Relaxed structures from a DFT study of Rh(cod) adsorbed on Rh(211)

They can include metastable forms and reference structures, such as a clean host or a free molecule. Learned potentials proposed many of the starting structures, and made any amorphous part.

A slab (C8H12Rh73), relaxed in rev-vdW-DF2 with the first 36 atoms held:
93
Lattice="10.4379 0 0 -2.0876 10.227 0 0 0 25" pbc="T T F"
Rh 9.394 0.852 6
Rh 7.307 2.557 6
Rh 5.219 4.261 6
Rh 3.131 5.966 6
Rh 1.044 7.67 6
Rh -1.044 9.375 6
Rh 3.479 0 6.778
Rh 1.392 1.704 6.778
Rh -0.696 3.409 6.778
Rh 7.654 5.114 6.778
Rh 5.567 6.818 6.778
Rh 3.479 8.523 6.778
Rh 5.915 0.852 7.556
Rh 3.827 2.557 7.556
Rh 1.74 4.261 7.556
Rh -0.348 5.966 7.556
Rh 8.002 7.67 7.556
Rh 5.915 9.375 7.556
Rh 0 0 8.334
Rh 8.35 1.704 8.334
Rh 6.263 3.409 8.334
Rh 4.175 5.114 8.334
Rh 2.088 6.818 8.334
Rh 0 8.523 8.334
Rh 2.436 0.852 9.112
Rh 0.348 2.557 9.112
Rh 8.698 4.261 9.112
Rh 6.611 5.966 9.112
Rh 4.523 7.67 9.112
Rh 2.436 9.375 9.112
Rh 6.959 0 9.89
Rh 4.871 1.704 9.89
Rh 2.783 3.409 9.89
Rh 0.696 5.114 9.89
Rh -1.392 6.818 9.89
Rh 6.959 8.523 9.89
Rh 1.024 7.657 10.65
Rh 9.388 0.847 10.652
Rh 7.299 2.538 10.654
Rh 5.208 4.245 10.656
Rh 3.118 5.951 10.651
Rh -1.054 9.363 10.656
Rh 1.376 1.685 11.401
Rh 9.727 3.388 11.405
Rh 7.641 5.09 11.4
Rh 5.546 6.798 11.401
Rh 3.46 8.5 11.404
Rh 1.37 10.206 11.409
Rh 5.907 0.849 12.183
Rh 3.82 2.561 12.188
Rh 1.737 4.256 12.182
Rh -0.338 5.947 12.201
Rh 8.005 7.673 12.178
Rh 5.917 9.375 12.174
Rh 0.002 0 13.041
Rh 8.353 1.703 13.049
Rh 6.256 3.4 13.024
Rh 4.204 5.099 13.009
Rh 2.093 6.831 13.016
Rh 0.001 8.514 13.034
Rh 2.428 0.856 13.698
Rh 0.338 2.545 13.697
Rh 8.681 4.252 13.698
Rh 6.62 5.958 13.698
Rh 4.506 7.653 13.745
Rh 2.423 9.371 13.715
Rh 4.846 1.66 14.422
Rh 8.994 6.786 14.416
Rh 6.918 8.478 14.412
Rh 4.832 10.181 14.415
Rh 2.751 3.355 14.524
Rh 0.654 5.137 14.47
Rh 3.045 5.929 15.246
H 5.631 5.718 16.006
H 5.256 3.398 16.202
H 0.58 4.739 16.295
C 2.304 3.52 16.59
C 1.702 4.877 16.579
C 4.741 5.411 16.581
H 1.554 2.715 16.687
H 4.333 7.473 16.942
C 4.81 3.98 17.039
C 3.978 6.453 17.133
H 3.713 2.193 17.502
C 3.513 3.276 17.475
H 1.017 6.654 17.549
C 1.637 5.785 17.817
H 5.551 3.916 17.861
C 3.016 6.276 18.292
H 3.252 3.559 18.513
H 1.107 5.256 18.633
H 2.894 7.237 18.815
H 3.448 5.578 19.027

A slab (C8H12Rh73), relaxed in rev-vdW-DF2 with the first 36 atoms held:
93
Lattice="10.4379 0 0 -2.0876 10.227 0 0 0 25" pbc="T T F"
Rh 9.394 0.852 6
Rh 7.307 2.557 6
Rh 5.219 4.261 6
Rh 3.131 5.966 6
Rh 1.044 7.67 6
Rh -1.044 9.375 6
Rh 3.479 0 6.778
Rh 1.392 1.704 6.778
Rh -0.696 3.409 6.778
Rh 7.654 5.114 6.778
Rh 5.567 6.818 6.778
Rh 3.479 8.523 6.778
Rh 5.915 0.852 7.556
Rh 3.827 2.557 7.556
Rh 1.74 4.261 7.556
Rh -0.348 5.966 7.556
Rh 8.002 7.67 7.556
Rh 5.915 9.375 7.556
Rh 0 0 8.334
Rh 8.35 1.704 8.334
Rh 6.263 3.409 8.334
Rh 4.175 5.114 8.334
Rh 2.088 6.818 8.334
Rh 0 8.523 8.334
Rh 2.436 0.852 9.112
Rh 0.348 2.557 9.112
Rh 8.698 4.261 9.112
Rh 6.611 5.966 9.112
Rh 4.523 7.67 9.112
Rh 2.436 9.375 9.112
Rh 6.959 0 9.89
Rh 4.871 1.704 9.89
Rh 2.783 3.409 9.89
Rh 0.696 5.114 9.89
Rh -1.392 6.818 9.89
Rh 6.959 8.523 9.89
Rh 7.303 2.537 10.641
Rh 3.112 5.959 10.641
Rh 9.386 0.837 10.656
Rh 5.205 4.247 10.659
Rh 1.03 7.658 10.657
Rh -1.05 9.367 10.653
Rh 1.374 1.681 11.399
Rh 9.724 3.385 11.397
Rh 7.63 5.089 11.401
Rh 5.548 6.79 11.402
Rh 3.459 8.501 11.397
Rh 1.373 10.203 11.399
Rh 5.906 0.858 12.184
Rh 3.824 2.545 12.181
Rh 1.747 4.255 12.182
Rh -0.351 5.964 12.175
Rh 8.002 7.669 12.173
Rh 5.914 9.373 12.175
Rh 8.34 1.704 13.031
Rh 6.272 3.412 13.034
Rh 4.174 5.128 13.05
Rh 2.089 6.809 13.031
Rh -0.002 8.522 13.047
Rh -2.088 10.225 13.045
Rh 2.428 0.844 13.697
Rh 0.334 2.544 13.697
Rh 8.705 4.247 13.698
Rh 6.607 5.957 13.734
Rh 4.508 7.675 13.699
Rh 2.428 9.361 13.697
Rh 4.844 1.666 14.45
Rh 2.743 3.364 14.435
Rh 0.654 5.07 14.411
Rh 9.011 6.773 14.415
Rh 6.924 8.481 14.412
Rh 4.841 10.173 14.411
Rh 5.202 4.233 15.276
H 7.654 3.36 16.03
H 2.819 5.206 16.298
H 4.68 6.684 16.257
H 5.93 1.806 16.459
C 6.815 3.738 16.633
C 3.739 4.844 16.788
C 4.826 5.743 16.805
C 5.758 2.827 16.866
H 7.822 5.577 16.883
H 2.761 3.041 17.347
C 7.142 4.942 17.48
C 3.53 3.711 17.768
C 5.904 5.769 17.875
C 4.806 2.892 18.049
H 6.21 6.813 18.043
H 4.515 1.868 18.328
H 7.714 4.636 18.379
H 3.108 4.104 18.714
H 5.485 5.411 18.828
H 5.345 3.304 18.917

A slab (C8H12Rh73), relaxed in rev-vdW-DF2 with the first 36 atoms held:
93
Lattice="10.4379 0 0 -2.0876 10.227 0 0 0 25" pbc="T T F"
Rh 9.394 0.852 6
Rh 7.307 2.557 6
Rh 5.219 4.261 6
Rh 3.131 5.966 6
Rh 1.044 7.67 6
Rh -1.044 9.375 6
Rh 3.479 0 6.778
Rh 1.392 1.704 6.778
Rh -0.696 3.409 6.778
Rh 7.654 5.114 6.778
Rh 5.567 6.818 6.778
Rh 3.479 8.523 6.778
Rh 5.915 0.852 7.556
Rh 3.827 2.557 7.556
Rh 1.74 4.261 7.556
Rh -0.348 5.966 7.556
Rh 8.002 7.67 7.556
Rh 5.915 9.375 7.556
Rh 0 0 8.334
Rh 8.35 1.704 8.334
Rh 6.263 3.409 8.334
Rh 4.175 5.114 8.334
Rh 2.088 6.818 8.334
Rh 0 8.523 8.334
Rh 2.436 0.852 9.112
Rh 0.348 2.557 9.112
Rh 8.698 4.261 9.112
Rh 6.611 5.966 9.112
Rh 4.523 7.67 9.112
Rh 2.436 9.375 9.112
Rh 6.959 0 9.89
Rh 4.871 1.704 9.89
Rh 2.783 3.409 9.89
Rh 0.696 5.114 9.89
Rh -1.392 6.818 9.89
Rh 6.959 8.523 9.89
Rh 7.287 2.55 10.641
Rh -1.047 9.354 10.64
Rh 9.381 0.838 10.659
Rh 5.205 4.249 10.657
Rh 3.125 5.958 10.653
Rh 1.035 7.654 10.656
Rh 1.367 1.68 11.401
Rh 9.722 3.381 11.401
Rh 7.634 5.091 11.397
Rh 5.548 6.795 11.399
Rh 3.461 8.499 11.399
Rh 1.373 10.203 11.397
Rh 5.922 0.846 12.183
Rh 3.824 2.555 12.175
Rh 1.739 4.26 12.173
Rh -0.349 5.963 12.175
Rh 7.994 7.675 12.183
Rh 5.909 9.365 12.18
Rh 0.01 0.001 13.039
Rh 8.35 1.716 13.047
Rh 6.264 3.4 13.031
Rh 4.173 5.113 13.047
Rh 2.088 6.816 13.046
Rh -0.009 8.521 13.031
Rh 2.442 0.838 13.698
Rh 0.342 2.55 13.733
Rh 8.683 4.266 13.7
Rh 6.602 5.95 13.698
Rh 4.517 7.662 13.698
Rh 2.422 9.362 13.697
Rh 4.826 1.663 14.411
Rh 2.748 3.366 14.415
Rh 0.661 5.072 14.413
Rh 9.015 6.766 14.412
Rh 6.931 8.48 14.446
Rh 4.833 10.184 14.439
Rh 9.383 0.821 15.277
H 1.461 0.157 16.032
H 8.661 3.229 16.224
H 6.926 1.608 16.311
H 8.199 8.707 16.471
C 0.594 0.471 16.635
C 7.881 1.322 16.789
C 8.89 2.311 16.784
H 1.46 2.384 16.867
C 7.967 9.709 16.884
H 4.97 9.683 17.385
C 0.826 1.707 17.468
C 7.77 0.194 17.789
C -0.473 2.443 17.848
H -0.249 3.512 17.992
C 7.023 9.715 18.075
H 1.413 1.454 18.373
H 6.821 8.676 18.374
H 7.322 0.569 18.73
H 9.577 2.076 18.811
H 7.533 10.187 18.93

A slab (C8H12Rh73), relaxed in rev-vdW-DF2 with the first 36 atoms held:
93
Lattice="10.4379 0 0 -2.0876 10.227 0 0 0 25" pbc="T T F"
Rh 9.394 0.852 6
Rh 7.307 2.557 6
Rh 5.219 4.261 6
Rh 3.131 5.966 6
Rh 1.044 7.67 6
Rh -1.044 9.375 6
Rh 3.479 0 6.778
Rh 1.392 1.704 6.778
Rh -0.696 3.409 6.778
Rh 7.654 5.114 6.778
Rh 5.567 6.818 6.778
Rh 3.479 8.523 6.778
Rh 5.915 0.852 7.556
Rh 3.827 2.557 7.556
Rh 1.74 4.261 7.556
Rh -0.348 5.966 7.556
Rh 8.002 7.67 7.556
Rh 5.915 9.375 7.556
Rh 0 0 8.334
Rh 8.35 1.704 8.334
Rh 6.263 3.409 8.334
Rh 4.175 5.114 8.334
Rh 2.088 6.818 8.334
Rh 0 8.523 8.334
Rh 2.436 0.852 9.112
Rh 0.348 2.557 9.112
Rh 8.698 4.261 9.112
Rh 6.611 5.966 9.112
Rh 4.523 7.67 9.112
Rh 2.436 9.375 9.112
Rh 6.959 0 9.89
Rh 4.871 1.704 9.89
Rh 2.783 3.409 9.89
Rh 0.696 5.114 9.89
Rh -1.392 6.818 9.89
Rh 6.959 8.523 9.89
Rh 7.287 2.55 10.641
Rh -1.047 9.354 10.641
Rh 9.381 0.838 10.659
Rh 5.205 4.25 10.657
Rh 3.125 5.958 10.653
Rh 1.035 7.655 10.656
Rh 1.367 1.68 11.401
Rh 9.722 3.381 11.401
Rh 7.634 5.091 11.397
Rh 5.548 6.795 11.399
Rh 3.461 8.499 11.399
Rh 1.373 10.203 11.397
Rh 5.922 0.846 12.182
Rh 3.824 2.555 12.175
Rh 1.739 4.26 12.173
Rh -0.349 5.963 12.175
Rh 7.993 7.676 12.183
Rh 5.909 9.365 12.18
Rh 0.01 0.001 13.038
Rh 8.349 1.717 13.047
Rh 6.263 3.4 13.031
Rh 4.173 5.113 13.047
Rh 2.088 6.816 13.046
Rh -0.01 8.521 13.031
Rh 2.442 0.838 13.698
Rh 0.342 2.55 13.733
Rh 8.683 4.266 13.7
Rh 6.602 5.951 13.698
Rh 4.517 7.663 13.698
Rh 2.421 9.363 13.697
Rh 4.827 1.662 14.411
Rh 2.748 3.366 14.415
Rh 0.661 5.073 14.412
Rh 9.015 6.767 14.412
Rh 6.931 8.482 14.448
Rh 4.832 10.183 14.438
Rh 9.38 0.824 15.276
H 1.448 0.133 16.035
H 8.688 3.244 16.216
H 6.932 1.645 16.303
H 8.168 8.702 16.478
C 0.585 0.459 16.636
C 7.882 1.349 16.786
C 8.903 2.325 16.78
H 1.473 2.363 16.865
C 7.945 9.709 16.886
H 4.947 9.721 17.385
C 0.831 1.694 17.467
C 7.756 0.224 17.788
C -0.46 2.446 17.845
H -0.223 3.512 17.988
C 7.001 9.73 18.076
H 1.415 1.436 18.373
H 6.785 8.694 18.378
H 7.312 0.607 18.728
H 9.585 2.085 18.808
H 7.516 10.198 18.931

A slab (C8H12Rh73), relaxed in rev-vdW-DF2 with the first 36 atoms held:
93
Lattice="10.4379 0 0 -2.0876 10.227 0 0 0 25" pbc="T T F"
Rh 9.394 0.852 6
Rh 7.307 2.557 6
Rh 5.219 4.261 6
Rh 3.131 5.966 6
Rh 1.044 7.67 6
Rh -1.044 9.375 6
Rh 3.479 0 6.778
Rh 1.392 1.704 6.778
Rh -0.696 3.409 6.778
Rh 7.654 5.114 6.778
Rh 5.567 6.818 6.778
Rh 3.479 8.523 6.778
Rh 5.915 0.852 7.556
Rh 3.827 2.557 7.556
Rh 1.74 4.261 7.556
Rh -0.348 5.966 7.556
Rh 8.002 7.67 7.556
Rh 5.915 9.375 7.556
Rh 0 0 8.334
Rh 8.35 1.704 8.334
Rh 6.263 3.409 8.334
Rh 4.175 5.114 8.334
Rh 2.088 6.818 8.334
Rh 0 8.523 8.334
Rh 2.436 0.852 9.112
Rh 0.348 2.557 9.112
Rh 8.698 4.261 9.112
Rh 6.611 5.966 9.112
Rh 4.523 7.67 9.112
Rh 2.436 9.375 9.112
Rh 6.959 0 9.89
Rh 4.871 1.704 9.89
Rh 2.783 3.409 9.89
Rh 0.696 5.114 9.89
Rh -1.392 6.818 9.89
Rh 6.959 8.523 9.89
Rh 7.304 2.537 10.641
Rh 3.112 5.959 10.64
Rh 9.385 0.836 10.657
Rh 5.208 4.245 10.659
Rh 1.03 7.659 10.656
Rh -1.05 9.367 10.653
Rh 1.373 1.681 11.399
Rh 9.724 3.385 11.397
Rh 7.631 5.089 11.401
Rh 5.548 6.789 11.401
Rh 3.459 8.5 11.397
Rh 1.373 10.204 11.399
Rh 5.907 0.858 12.183
Rh 3.818 2.549 12.181
Rh 1.746 4.254 12.183
Rh -0.35 5.964 12.175
Rh 8.002 7.669 12.173
Rh 5.914 9.371 12.175
Rh 8.341 1.703 13.031
Rh 6.275 3.41 13.048
Rh 4.175 5.123 13.037
Rh 2.088 6.809 13.031
Rh -0.002 8.522 13.046
Rh -2.087 10.225 13.047
Rh 2.429 0.844 13.698
Rh 0.335 2.546 13.698
Rh 8.706 4.247 13.7
Rh 6.605 5.959 13.733
Rh 4.507 7.674 13.698
Rh 2.426 9.358 13.697
Rh 4.836 1.658 14.438
Rh 2.749 3.374 14.447
Rh 0.65 5.073 14.412
Rh 9.013 6.775 14.413
Rh 6.923 8.479 14.415
Rh 4.838 10.175 14.411
Rh 5.191 4.245 15.276
H 3.988 6.554 16.023
H 7.694 4.072 16.238
H 6.492 2.023 16.315
H 2.7 4.619 16.459
C 4.482 5.778 16.628
C 6.004 2.891 16.794
C 6.746 4.092 16.793
C 3.729 4.606 16.874
H 6.157 7.042 16.869
H 4.364 1.675 17.382
C 5.631 6.276 17.468
C 4.922 2.535 17.788
C 6.632 5.17 17.857
H 7.624 5.622 18.01
C 3.934 3.687 18.065
H 2.963 3.258 18.355
H 5.25 6.796 18.37
H 5.381 2.184 18.733
H 6.35 4.71 18.817
H 4.273 4.288 18.924
